Relaxed structures: BiNb on amorphous ZrO2

The learned potential PET-MAD made the oxide and the electrode by melting and quenching. DFT then relaxed the atoms toward forces of 0.1 eV/Å.

A periodic stack of oxide and electrode (Bi23Nb22O84Zr42), relaxed in r2SCAN:
171
Lattice="10.5 0 0 0 10.5 0 0 0 27.5286" pbc="T T T"
Zr 3.25 2.83 0.103
Zr 0.935 6.18 0.268
Zr 9.252 9.604 0.535
O 7.911 7.885 0.655
Zr 9.874 2.613 0.808
Zr 6.606 1.297 0.946
O 0.309 4.464 1.118
O 0.071 7.984 1.106
O 4.867 8.393 1.127
O 0.076 0.634 1.182
O 3.329 0.804 1.225
O 5.104 2.997 1.187
O 7.847 3.065 1.371
Zr 6.566 4.682 1.736
O 7.546 10.107 1.687
O 4.708 5.91 1.776
O 2.425 9.095 2.033
O 2.46 2.971 2.056
O 1.947 6.323 2.142
Zr 6.951 8.217 2.325
Zr 1.703 0.528 2.463
Zr 3.657 7.503 2.625
O 7.445 6.187 2.796
O 5.766 1.162 2.946
O 10.348 2.679 2.932
Zr 0.592 7.851 3.1
Zr 4.238 2.673 3.246
Zr 1.191 4.337 3.163
O 8.708 8.324 3.418
O 10.351 5.955 3.538
O 5.815 4.07 3.579
O 0.451 9.86 3.616
O 5.337 8.092 3.768
O 8.437 0.905 3.999
O 2.785 1.194 4.072
O 3.078 4.322 4.151
O 2.352 7.671 4.269
Zr 8.671 6.46 4.582
Zr 6.499 0.882 4.872
Zr 9.45 2.579 4.873
O 8.43 4.496 4.975
Zr 9.419 9.906 5.045
O 0.734 3.743 5.102
O 4.92 2.312 5.199
O 10.26 7.895 5.406
Zr 6.322 4.155 5.516
O 7.425 9.54 5.611
O 6.862 6.494 5.662
O 7.427 2.416 5.822
Zr 5.694 8.21 5.758
O 4.976 10.249 5.832
O 10.107 1.032 5.943
Zr 3.195 0.787 6.028
Zr 2.628 4.243 6.16
Zr 2.001 7.783 6.224
O 3.996 7.683 6.474
O 4.674 4.656 6.613
O 2.062 9.776 6.601
O 1.819 5.901 6.894
O 2.662 2.433 6.981
Bi 5.749 3.866 8.655
Bi 4.213 0.729 9.644
Bi 4.758 7.455 9.619
Bi 7.676 6.091 9.789
Bi 2.595 3.706 10.446
Bi 1.753 8.439 10.513
Bi 6.946 0.353 10.951
Nb 5.037 4.865 11.186
Nb 4.386 9.482 11.934
Nb 3.241 6.631 12.148
Bi 7.66 4.067 12.176
Nb 6.408 7.402 12.155
Nb 4.954 2.231 12.425
Bi 2.18 0.884 12.465
Bi 9.444 8.796 12.705
Bi 0.223 5.724 13.086
Nb 2.723 3.676 13.388
Bi 9.873 1.901 13.659
Nb 1.883 8.677 13.688
Nb 6.9 9.956 13.825
Nb 5.38 5.175 14.039
Nb 4.766 8.064 14.229
Nb 4.194 0.476 14.601
Bi 6.514 2.381 14.947
Nb 2.617 6.178 14.882
Nb 8.608 4.532 15.04
Bi 7.513 7.186 15.029
Nb 1.689 0.993 15.622
Nb 0.734 4.012 15.618
Nb 9.434 9.638 15.612
Nb 3.668 3.47 15.746
Nb 10.456 6.874 15.987
Nb 2.848 8.807 16.222
Nb 6.171 9.467 16.318
Nb 5.017 6.518 16.442
Nb 9.76 1.834 16.513
Bi 4.223 0.922 17.641
Bi 5.964 4.162 17.751
Bi 2.152 5.877 17.812
Bi 9.119 4.614 17.896
Bi 0.759 9.757 18.09
Bi 1.55 2.699 18.166
Bi 8.477 8.041 18.178
Bi 7.838 0.549 18.269
Bi 4.658 8.394 18.629
O 6.478 3.61 20.59
O 4.55 5.712 20.864
O 5.297 0.563 21.071
O 8.283 5.722 21.091
O 0.938 7.545 21.178
O 3.312 2.479 21.27
O 1.737 5.129 21.399
Zr 6.407 6.597 21.412
O 6.866 8.513 21.403
O 8.029 1.582 21.534
Zr 10.276 5.879 21.533
O 10.159 3.727 21.634
Zr 4.86 3.737 21.684
Zr 0.711 9.503 21.834
O 1.385 0.903 21.852
Zr 8.076 3.498 21.865
Zr 3.003 6.824 21.865
O 2.865 9.083 21.862
Zr 6.944 10.487 22.012
Zr 3.589 0.476 22.083
O 9.23 9.61 22.212
Zr 1.629 3.218 22.275
O 4.917 7.307 22.739
O 6.387 4.977 22.808
O 3.375 4.374 23.079
O 5.568 2.652 23.396
O 10.017 6.075 23.423
O 5.242 10.266 23.536
O 2.565 6.83 23.801
O 3.027 1.312 23.902
O 8.495 3.395 23.925
O 0.69 9.048 23.855
O 7.635 0.413 24.122
Zr 9.11 9.494 24.232
O 1.158 3.552 24.303
Zr 5.399 8.327 24.348
O 7.482 8.163 24.362
Zr 6.075 4.327 24.746
O 10.105 0.776 24.914
Zr 2.794 4.892 24.935
Zr 4.966 1.376 25.035
Zr 9.755 4.912 25.072
O 7.721 5.479 25.118
O 4.694 5.83 25.21
Zr 8.428 1.92 25.338
Zr 1.896 8.133 25.269
O 3.71 9.027 25.282
Zr 1.534 1.194 25.411
O 4.127 3.325 25.595
O 1.179 6.055 25.69
O 6.539 2.56 25.856
O 9.232 8.826 26.204
Zr 7.794 7.149 26.304
O 5.814 7.826 26.302
O 3.42 1.108 26.356
O 9.483 3.329 26.393
O 1.588 9.885 26.416
O 9.544 6.101 26.762
O 5.568 0.306 27.032
O 1.322 2.383 27.018
O 2.953 4.917 27.213
O 2.739 7.578 27.188
O 8.457 1.028 27.305
Zr 4.612 6.457 27.309
O 6.464 5.512 27.416
Zr 3.61 9.735 27.483

A periodic stack of oxide and electrode (Bi23Nb22O84Zr42), relaxed in r2SCAN:
171
Lattice="10.5 0 0 0 10.5 0 0 0 27.6143" pbc="T T T"
Zr 6.888 5.815 0.092
Zr 7.1 1.291 0.41
Zr 2.006 3.403 0.366
O 5.807 9.999 0.351
O 2.966 1.564 0.574
Zr 9.365 3.643 0.627
O 0.562 5.015 0.92
O 2.894 6.784 1.264
O 0.142 7.613 1.408
Zr 9.097 9.168 1.417
O 0.31 2.454 1.463
O 7.744 3.095 1.644
O 8.632 5.486 1.59
Zr 2.036 8.796 1.788
O 3.342 3.746 1.894
O 5.876 5.393 1.889
O 5.727 1.535 2.006
O 0.411 10.053 2.076
O 8.438 0.549 2.24
O 3.455 10.172 2.445
Zr 3.821 1.749 2.554
Zr 3.873 5.646 2.643
O 8.065 8.165 2.7
Zr 0.036 6.05 2.815
Zr 10.436 1.252 3.126
Zr 7.408 4.705 3.129
O 1.905 1.83 3.581
O 1.765 5.334 3.633
O 4.679 7.222 3.662
O 2.318 8.203 3.667
O 6.044 9.925 3.713
Zr 7.086 1.232 3.79
O 6.249 3.275 3.893
O 9.319 4.975 4.028
O 8.951 2.292 4.105
Zr 4.187 9.275 4.256
O 10.355 7.392 4.377
O 4.271 1.299 4.545
O 4.137 4.706 4.53
Zr 7.256 8.453 4.523
O 7.114 6.221 4.645
O 8.268 10.204 4.84
O 0.333 0.396 5.066
Zr 2.229 1.287 5.504
Zr 2.062 4.587 5.537
Zr 5.06 6.351 5.617
Zr 1.541 7.792 5.586
Zr 5.279 3.124 5.711
O 5.501 8.339 5.737
O 2.832 9.788 5.665
O 0.714 3.019 5.797
Zr 9.145 6.097 5.811
O 6.96 1.95 5.854
Zr 9.133 2.608 6.147
O 3.082 6.514 6.129
O 3.239 2.962 6.255
O 0.642 5.876 6.265
O 8.426 7.994 6.258
Zr 9.548 9.869 6.39
O 5.712 4.781 6.65
O 8.707 4.417 6.763
O 0.581 8.763 6.959
O 9.294 1.049 7.375
Bi 1.844 1.783 9.188
Bi 4.242 3.763 9.328
Bi 1.389 4.884 10.329
Bi 5.765 9.813 10.412
Bi 6.686 2.248 10.544
Bi 2.694 9.821 10.734
Bi 6.283 5.796 11.308
Bi 10.057 7.223 11.484
Nb 3.928 1.885 11.602
Nb 1.311 2.284 12.079
Nb 3.737 4.572 12.249
Bi 10.183 10.209 12.897
Bi 9.112 3.014 13.124
Bi 6.873 8.398 13.057
Nb 0.821 5.067 13.158
Bi 3.038 7.445 13.185
Nb 6.136 3.623 13.325
Nb 8.414 5.876 13.501
Nb 2.422 0.014 13.827
Bi 5.28 0.902 13.944
Nb 3.243 3.033 14.365
Nb 5.393 6.088 14.427
Nb 0.405 7.599 14.435
Nb 0.868 2.105 14.86
Nb 2.688 5.57 15.48
Nb 7.861 4.391 15.568
Nb 10.469 4.906 15.732
Nb 5.584 9.157 15.677
Bi 8.188 10.318 15.662
Nb 8.147 7.33 15.764
Nb 0.398 9.874 16.031
Nb 2.96 8.438 16.121
Nb 3.419 0.684 16.294
Bi 5.213 3.684 16.347
Nb 5.708 6.626 16.944
Bi 9.39 2.383 17.335
Bi 1.938 3.242 17.498
Bi 0.124 7.379 17.499
Bi 6.046 0.801 17.897
Bi 8.303 5.493 18.285
Bi 3.111 6.417 18.386
Nb 7.286 8.658 18.409
Bi 1.858 10.302 18.522
Nb 4.623 9.027 18.659
Bi 5.811 6.45 19.91
O 8.075 9.016 20.296
O 4.418 9.738 20.54
O 0.638 5.376 20.794
O 5.597 2.697 21.191
O 1.294 8.344 21.226
O 8.47 3.575 21.342
O 3.263 4.701 21.318
Zr 9.793 8.683 21.409
Zr 6.257 9.415 21.407
Zr 2.212 6.337 21.514
O 9.806 0.095 21.851
Zr 2.853 9.661 21.896
Zr 9.759 4.828 22.044
O 9.023 6.747 21.957
Zr 3.955 3.088 22.136
O 2.748 1.313 22.219
O 3.602 7.71 22.362
O 7.057 0.417 22.532
Zr 6.92 3.269 22.575
O 6.535 7.935 22.737
O 4.684 9.851 23.09
O 5.443 4.58 23.203
O 1.469 6.297 23.443
O 9.515 8.706 23.534
Zr 8.935 0.315 23.62
O 1.597 9.861 23.591
O 0.172 3.904 23.694
O 8.203 4.827 23.744
O 5.212 2.321 23.834
Zr 8.193 6.932 23.871
O 2.853 3.379 24.025
Zr 4.8 7.799 24.046
Zr 1.833 1.343 24.088
O 7.902 2.186 24.102
Zr 5.83 0.508 24.386
O 10.346 1.411 24.586
Zr 0.946 8.11 24.718
Zr 1.662 4.791 24.882
O 4.13 6.007 25.047
O 9.862 6.602 25.027
O 7.545 10.004 24.977
Zr 9.195 3.378 25.137
O 2.951 8.178 25.114
Zr 4.808 4.011 25.153
O 6.71 7.234 25.171
O 3.16 0.896 25.415
O 5.104 9.366 25.551
O 0.568 3.567 26.287
O 1.573 6.314 26.295
O 5.706 1.478 26.393
O 3.158 4.144 26.518
O 6.157 4.431 26.507
O 0.215 8.547 26.474
Zr 6.853 8.858 26.617
O 8.803 4.973 26.692
Zr 3.451 7.12 26.841
O 8.558 2.353 26.866
Zr 4.068 0.206 27.092
Zr 10.153 6.62 27.126
O 5.444 7.196 27.411
O 8.23 7.534 27.537
O 8.257 10.152 27.484
O 2.999 9.019 27.595

A periodic stack of oxide and electrode (Bi23Nb22O84Zr42), relaxed in r2SCAN:
171
Lattice="10.5 0 0 0 10.5 0 0 0 27.2863" pbc="T T T"
Zr 4.172 0.617 0.057
O 2.582 2.19 0.166
O 5.203 5.415 0.198
Zr 7.217 9.492 0.16
Zr 7.238 2.182 0.328
O 9.146 3.24 0.297
Zr 3.512 4.147 0.329
O 1.238 8.21 0.548
O 5.125 2.551 0.601
O 0.456 0.812 0.832
O 9.199 8.829 0.913
O 8.326 0.616 1.046
O 2.453 5.716 1.142
O 7.516 6.018 1.204
O 2.846 10.263 1.203
O 5.831 0.232 1.261
O 10.28 5.848 1.668
Zr 5.544 6.769 1.671
O 0.906 3.361 1.762
O 4.162 8.175 1.912
O 6.818 8.41 2.068
Zr 2.045 1.607 2.221
O 7.258 3.053 2.2
Zr 9.336 3.79 2.344
Zr 2.133 8.603 2.342
O 3.518 3.701 2.436
Zr 8.773 7.174 2.441
Zr 9.66 10.445 2.465
O 3.962 1.167 2.86
Zr 5.393 2.576 2.971
Zr 1.87 4.896 3.039
Zr 5.133 9.81 3.051
O 1.224 10.441 3.138
O 10.334 8.438 3.182
O 9.717 1.962 3.31
O 8.391 5.241 3.389
O 5.486 6.105 3.509
O 2.086 6.891 3.592
O 6.227 0.893 3.883
O 3.37 9.366 4.001
O 0.11 4.341 4.125
O 8.636 10.116 4.15
O 1.902 2.196 4.346
O 8.294 7.377 4.529
O 5.214 3.328 4.831
O 5.927 8.959 4.847
O 2.586 4.846 5.058
Zr 2.213 0.091 5.153
Zr 10.467 2.429 5.239
Zr 5.95 6.938 5.206
Zr 9.034 5.459 5.258
Zr 9.879 8.749 5.347
Zr 7.184 10.423 5.518
O 0.186 0.474 5.636
Zr 2.275 6.855 5.618
O 8.745 3.451 5.799
O 0.036 6.7 5.785
O 1.496 8.771 5.856
Zr 3.327 3.128 6.058
O 7.073 5.504 6.136
O 4.197 6.996 6.095
O 3.481 1.138 6.211
Zr 6.493 3.441 6.423
O 6.834 1.52 6.632
O 8.422 9.238 6.591
O 1.371 3.026 6.982
O 4.758 3.664 7.333
Bi 9.052 1.369 8.663
Bi 1.052 6.178 8.756
Nb 1.037 3.036 8.923
Bi 8.876 4.457 9.064
Bi 3.545 1.251 10.16
Bi 0.671 0.251 10.422
Bi 3.314 4.426 10.506
Bi 6.419 2.762 10.956
Bi 8.963 7.746 10.99
Bi 5.049 7.789 11.142
Nb 0.345 5.042 11.371
Nb 9.29 2.38 11.542
Bi 1.85 7.667 11.591
Nb 8.108 5.022 11.936
Nb 1.628 2.514 12.175
Nb 5.557 5.09 12.603
Bi 7.806 0.098 12.745
Nb 4.375 2.58 13.129
Nb 7.024 7.353 13.278
Nb 2.489 5.097 13.42
Nb 10.146 6.698 13.493
Bi 2.69 0.319 13.795
Nb 10.105 3.814 13.755
Nb 7.2 2.823 13.927
Bi 4.072 7.496 14.338
Nb 10.173 1.031 14.379
Nb 5.503 10.072 14.396
Nb 8.797 8.726 14.729
Nb 7.966 5.474 15.042
Nb 2.214 3.076 15.091
Nb 4.957 4.875 15.141
Bi 1.026 8.598 15.723
Nb 4.641 1.682 15.781
Nb 7.669 0.527 15.864
Nb 6.64 7.834 16.05
Bi 0.516 5.373 16.125
Nb 9.632 2.612 16.236
Bi 6.846 3.225 16.922
Bi 1.516 0.954 17.09
Bi 3.58 3.757 17.631
Bi 5.317 10.05 17.575
Bi 9.04 8.682 17.698
Bi 4.503 6.77 17.882
Bi 7.45 6.006 18.244
Bi 9.29 1.087 18.766
O 1.427 6.256 20.289
O 2.376 9.619 20.563
O 4.595 1.215 20.655
O 6.779 3.579 20.811
O 3.852 4.418 20.756
O 9.875 8.39 20.97
O 6.432 9.386 20.983
Zr 4.401 9.79 21.041
Zr 0.676 10.015 21.343
Zr 3.08 6.131 21.383
Zr 4.919 2.969 21.475
O 9.576 4.654 21.615
O 4.406 7.63 21.639
Zr 0.099 6.516 21.692
O 6.946 6.507 21.89
Zr 7.951 8.624 21.901
O 1.094 1.546 21.987
Zr 7.603 4.593 22.193
Zr 0.173 3.158 22.654
O 1.361 4.814 22.745
O 1.673 7.345 22.685
O 8.925 10.252 22.751
O 3.954 10.284 22.996
O 9.175 7.179 23.144
O 3.725 2.61 23.224
O 5.991 3.866 23.206
O 1.297 9.856 23.226
O 3.884 5.622 23.322
Zr 5.484 6.857 23.373
O 8.88 2.741 23.455
O 6.418 1.107 23.654
Zr 2.432 1.017 23.846
O 6.833 8.63 23.757
Zr 8.394 0.878 24.296
O 4.223 8.139 24.422
Zr 2.128 8.255 24.437
O 1.289 2.74 24.461
Zr 2.484 4.615 24.496
O 7.011 6.016 24.574
Zr 5.347 9.918 24.556
Zr 5.442 2.694 24.712
Zr 8.624 7.585 25.01
O 4.142 1.092 25.267
O 2.179 6.427 25.412
O 0.219 8.004 25.491
O 4.018 3.911 25.607
O 1.969 10.104 25.576
O 10.04 1.173 25.67
O 8.696 9.57 25.659
O 6.894 3.51 25.99
O 6.897 0.821 26.051
O 9.273 5.981 26.209
O 1.421 4.367 26.469
O 7.099 7.639 26.531
O 5.152 9.487 26.5
Zr 7.221 5.471 26.569
Zr 0.11 9.778 26.612
Zr 0.48 2.56 26.861
Zr 0.737 6.352 27.071

A periodic stack of oxide and electrode (Bi23Nb22O84Zr42), relaxed in r2SCAN:
171
Lattice="10.5 0 0 0 10.5 0 0 0 27.3003" pbc="T T T"
O 6.319 4.317 0.046
Zr 7.937 5.722 0.113
O 8.857 3.575 0.21
O 8.353 0.502 0.279
Zr 6.956 2.294 0.292
Zr 4.144 10.041 0.355
Zr 4.354 6.425 0.569
O 0.177 1.811 0.996
O 8.582 7.774 1.16
O 0.752 4.306 1.311
O 0.192 9.569 1.324
O 2.849 0.525 1.447
O 3.82 8.268 1.436
O 5.338 1.959 1.599
O 3.53 4.748 1.823
O 0.651 7.09 1.925
O 5.883 9.677 1.901
O 8.22 5.115 2.111
O 7.785 2.254 2.238
Zr 9.496 3.392 2.218
O 5.666 6.629 2.202
Zr 1.158 0.639 2.474
Zr 1.7 5.51 2.658
Zr 4.097 2.948 2.811
Zr 9.71 8.302 2.916
Zr 6.815 0.659 3.133
Zr 4.865 8.321 3.252
O 8.606 10.06 3.254
O 2.374 2.082 3.503
Zr 6.895 5.655 3.519
O 10.287 1.953 3.562
O 0.023 4.552 3.694
O 3.071 7.003 3.676
O 5.387 4.212 3.868
O 0.654 9.719 3.983
O 8.233 7.184 4.061
O 5.206 1.631 4.232
O 2.617 4.461 4.439
O 0.324 7.121 4.545
O 6.207 9.555 4.481
O 3.597 9.428 4.609
O 5.649 6.923 4.819
O 7.763 1.539 4.911
Zr 1.011 3.088 4.93
Zr 9.487 0.494 5.044
O 7.836 4.475 4.968
Zr 2.025 8.161 5.047
Zr 4.047 5.62 5.371
Zr 6.24 2.99 5.527
Zr 9.521 5.683 5.457
Zr 7.308 8.147 5.91
O 0.483 1.482 5.977
Zr 4.989 10.428 5.972
O 8.792 9.446 6.064
O 0.228 4.39 6.293
O 2.913 6.945 6.323
O 5.077 4.376 6.46
O 8.411 6.709 6.738
O 5.642 1.576 6.802
O 5.876 9.039 7.004
Bi 0.329 8.682 8.008
Bi 2.638 0.218 8.409
Bi 9.49 1.762 8.834
Bi 1.19 5.777 8.97
Bi 7.957 9.829 9.812
Bi 2.893 8.208 10.103
Bi 6.153 1.987 10.404
Nb 0.622 10.447 10.559
Nb 10.25 7.591 10.779
Bi 1.657 2.554 11.353
Bi 8.809 4.596 11.527
Nb 9.128 1.655 11.773
Bi 7.002 7.287 11.959
Bi 4.703 4.552 12.361
Bi 1.464 5.822 12.422
Nb 9.165 9.325 12.522
Nb 6.544 0.021 12.575
Nb 1.396 8.615 12.85
Bi 4.366 8.875 13.089
Nb 3.802 1.484 13.219
Nb 6.798 2.644 13.231
Nb 0.798 0.769 13.683
Nb 9.393 6.681 13.714
Nb 2.356 3.824 14.186
Nb 6.975 5.253 14.325
Nb 8.35 0.61 14.466
Bi 9.809 3.341 14.455
Nb 4.075 6.451 14.713
Nb 6.915 8.249 14.868
Nb 4.822 3.47 15.245
Nb 1.404 6.846 15.224
Nb 9.904 8.885 15.163
Nb 2.471 9.417 15.199
Nb 5.462 0.488 15.256
Nb 7.399 2.851 16.065
Bi 2.625 1.674 16.152
Nb 10.398 0.78 16.355
Bi 9.028 6.191 16.666
Bi 2.675 5.011 17.051
Bi 5.889 5.736 17.112
Bi 4.581 8.707 17.183
Bi 7.81 10.117 17.285
Bi 1.01 8.756 17.651
Bi 5.426 1.908 17.917
Bi 9.584 3.11 17.954
O 7.62 2.558 20.656
O 0.758 10.37 20.717
O 0.636 3.269 20.774
O 7.908 6.05 20.807
O 5.529 7.711 20.929
O 5.809 0.152 21.132
O 3.171 1.653 21.102
O 0.379 6.795 21.107
Zr 7.65 0.699 21.423
O 5.306 4.665 21.404
Zr 7.326 4.276 21.544
O 2.797 5.215 21.587
Zr 0.95 8.64 21.609
Zr 1.033 1.592 21.741
O 2.978 8.579 21.696
Zr 0.738 4.972 21.828
Zr 7.327 7.564 21.806
O 8.475 9.306 21.819
Zr 4.265 6.683 22.003
Zr 4.019 10.498 22.024
Zr 3.818 3.403 22.095
O 9.567 1.478 22.436
O 9.189 4.505 22.72
O 1.957 2.961 23.099
O 6.011 6.702 23.228
O 4.546 1.705 23.318
O 2.3 0.302 23.363
O 7.329 0.7 23.413
O 6.88 3.545 23.395
O 0.379 9.071 23.473
O 8.608 7.401 23.617
O 0.943 5.527 23.786
O 4.795 9.536 23.785
O 4.052 4.312 23.945
O 3.558 7.263 23.904
Zr 8.675 2.478 24.015
Zr 8.946 9.509 24.017
Zr 9.465 5.762 24.462
Zr 2.545 9.2 24.722
Zr 5.693 0.721 24.855
Zr 2.871 2.23 24.879
O 9.428 0.732 25.011
Zr 5.528 7.72 24.986
O 9.851 3.681 25.078
Zr 5.833 4.154 25.141
Zr 2.579 5.839 25.142
O 7.032 9.216 25.144
O 1.372 7.476 25.298
O 7.6 5.385 25.354
O 7.194 2.293 25.529
O 3.595 0.376 25.678
O 4.767 2.54 25.796
O 1.168 1.707 25.943
O 2.2 3.988 25.915
O 4.658 5.845 25.861
O 4.075 8.461 26.192
O 9.425 8.906 26.174
O 9.869 6.063 26.546
O 1.52 9.563 26.502
Zr 10.364 0.298 26.808
Zr 0.437 3.433 26.78
O 5.94 0.256 26.874
O 6.431 7.331 26.95
Zr 0.605 7.745 27.204
O 2.396 6.413 27.28
Zr 7.579 9.175 27.256

A periodic stack of oxide and electrode (Bi23Nb22O84Zr42), relaxed in r2SCAN:
171
Lattice="10.5 0 0 0 10.5 0 0 0 27.2726" pbc="T T T"
Zr 1.933 8.688 0.149
Zr 9.654 0.893 0.273
O 0.374 9.815 0.286
Zr 7.44 3.546 0.62
O 3.272 4.593 0.569
Zr 9.798 6.194 0.632
O 5.925 10.469 0.823
O 3.365 1.776 0.874
O 3.66 7.089 1.05
O 0.763 4.48 1.178
O 0.972 7.138 1.172
O 6.234 7.818 1.312
O 0.766 1.919 1.442
O 3.062 9.701 1.472
O 8.632 4.905 1.728
O 5.878 5.058 1.656
O 8.584 10.068 1.75
O 8.65 2.114 1.847
O 6.156 2.488 1.83
Zr 2.312 5.771 1.991
O 9.038 7.401 2.163
Zr 4.485 8.508 2.362
Zr 7.028 0.678 2.498
Zr 2.406 0.993 2.497
Zr 7.258 6.516 2.644
Zr 10.223 3.223 2.793
Zr 5.377 3.751 3.248
O 0.771 9.928 3.343
O 3.487 4.865 3.419
Zr 9.416 9.028 3.369
O 2.887 7.463 3.471
O 5.729 9.808 3.534
O 3.866 2.288 3.567
O 0.516 4.993 3.67
O 5.484 7.165 3.667
O 1.375 2.336 3.886
O 3.283 10.324 3.925
O 7.088 4.83 3.965
O 6.287 1.931 4.255
O 7.872 7.771 4.309
O 8.229 10.425 4.283
O 9.349 2.455 4.534
O 0.294 7.731 4.913
Zr 1.938 9.013 4.851
Zr 4.623 0.889 5.032
Zr 2.82 3.613 5.127
Zr 4.093 6.47 5.074
Zr 6.293 8.616 5.225
O 4.867 4.459 5.349
Zr 0.307 5.751 5.465
O 4.026 8.488 5.61
Zr 7.795 1.496 5.757
Zr 0.42 1.705 5.786
O 2.381 5.731 5.843
Zr 7.087 5.019 5.958
O 1.418 10.47 6.043
O 6.196 0.011 6.133
O 3.494 2.054 6.151
O 1.035 3.589 6.184
O 8.996 5.529 6.204
O 5.978 6.789 6.219
O 7.147 3.18 6.618
O 9.387 1.141 6.86
Bi 7.056 1.018 9.174
Bi 0.022 0.464 9.892
Bi 1.151 3.592 10.063
Bi 4.185 3.083 10.212
Bi 6.184 9.077 10.507
Bi 7.717 3.424 10.821
Bi 3.066 10.389 10.757
Bi 2.014 7.251 10.893
Bi 9.324 8.222 10.95
Bi 4.843 6.041 11.091
Nb 5.798 1.145 12.036
Nb 8.421 0.526 12.097
Nb 0.523 1.846 12.537
Bi 10.131 5.018 12.577
Nb 2.637 4.387 12.723
Nb 0.873 9.53 12.844
Nb 5.441 3.769 12.964
Nb 3.306 1.643 13.462
Bi 7.194 6.102 13.656
Nb 8.303 3.273 13.786
Nb 9.098 8.329 13.949
Nb 1.299 6.753 13.975
Bi 6.506 9.572 14.08
Nb 9.396 0.67 14.535
Nb 4.118 5.953 14.458
Bi 3.137 8.833 14.504
Nb 6.427 1.883 14.805
Nb 1.015 3.608 14.829
Nb 1.47 0.707 15.348
Nb 3.928 3.586 15.548
Nb 9.489 5.593 15.573
Nb 4.287 0.56 15.797
Nb 6.503 4.478 15.902
Nb 0.215 8.577 15.873
Nb 7.673 7.571 16.353
Nb 7.652 10.394 16.594
Bi 9.06 2.693 16.766
Bi 1.878 5.948 16.915
Bi 2.109 2.424 17.612
Bi 5.129 6.246 17.669
Bi 5.742 2.337 17.825
Bi 2.094 9.551 17.901
Bi 5.512 9.317 18.142
Bi 9.072 6.137 18.351
Bi 9.309 9.268 18.6
O 2.955 0.94 20.559
O 3.074 8.026 20.683
O 1.93 4.547 20.868
O 7.123 1.732 20.974
O 10.383 2.83 21.092
O 4.766 5.551 21.204
O 8.415 4.674 21.264
Zr 10.467 5.041 21.333
Zr 1.946 2.414 21.361
O 0.599 6.918 21.432
O 7.15 7.426 21.404
O 5.296 10.23 21.465
Zr 2.987 6.271 21.595
Zr 3.268 9.731 21.64
Zr 8.471 2.684 21.911
Zr 6.611 5.601 21.88
O 3.787 2.896 22.221
O 1.282 10.302 22.228
Zr 5.527 1.63 22.328
Zr 6.587 8.965 22.509
O 8.793 9.426 22.471
Zr 0.159 8.63 22.557
O 6.616 3.488 22.727
O 4.814 8.121 23.052
O 0.14 4.706 23.273
O 6.83 0.456 23.411
O 1.582 2.34 23.432
O 2.103 7.915 23.408
O 2.801 5.397 23.46
O 3.498 10.412 23.595
O 9.185 1.903 23.73
O 6.636 5.931 23.84
O 9.956 7.219 23.954
Zr 3.285 3.478 24.161
O 5.08 2.295 24.332
Zr 8.598 10.439 24.305
Zr 1.673 0.508 24.437
O 0.046 9.817 24.442
O 8.405 4.362 24.559
Zr 1.241 6.221 24.557
O 7.458 8.551 24.599
Zr 6.413 3.893 24.8
Zr 3.855 8.527 24.762
Zr 10.118 3.381 24.945
Zr 8.323 6.535 24.982
O 4.566 4.667 25.402
O 1.597 4.17 25.483
O 5.301 9.994 25.644
O 3.059 2.043 25.7
O 2.407 7.241 25.901
O 2.635 9.852 25.901
O 0.536 1.664 25.982
O 10.122 5.676 25.96
O 5.233 7.533 26.074
O 8.227 0.014 26.328
Zr 4.813 1.199 26.499
O 6.344 2.515 26.463
O 6.893 5.126 26.542
O 9.072 2.947 26.763
O 8.347 7.407 26.832
Zr 6.764 8.931 26.782
Zr 4.909 5.803 27.098
Zr 1.966 3.036 27.241
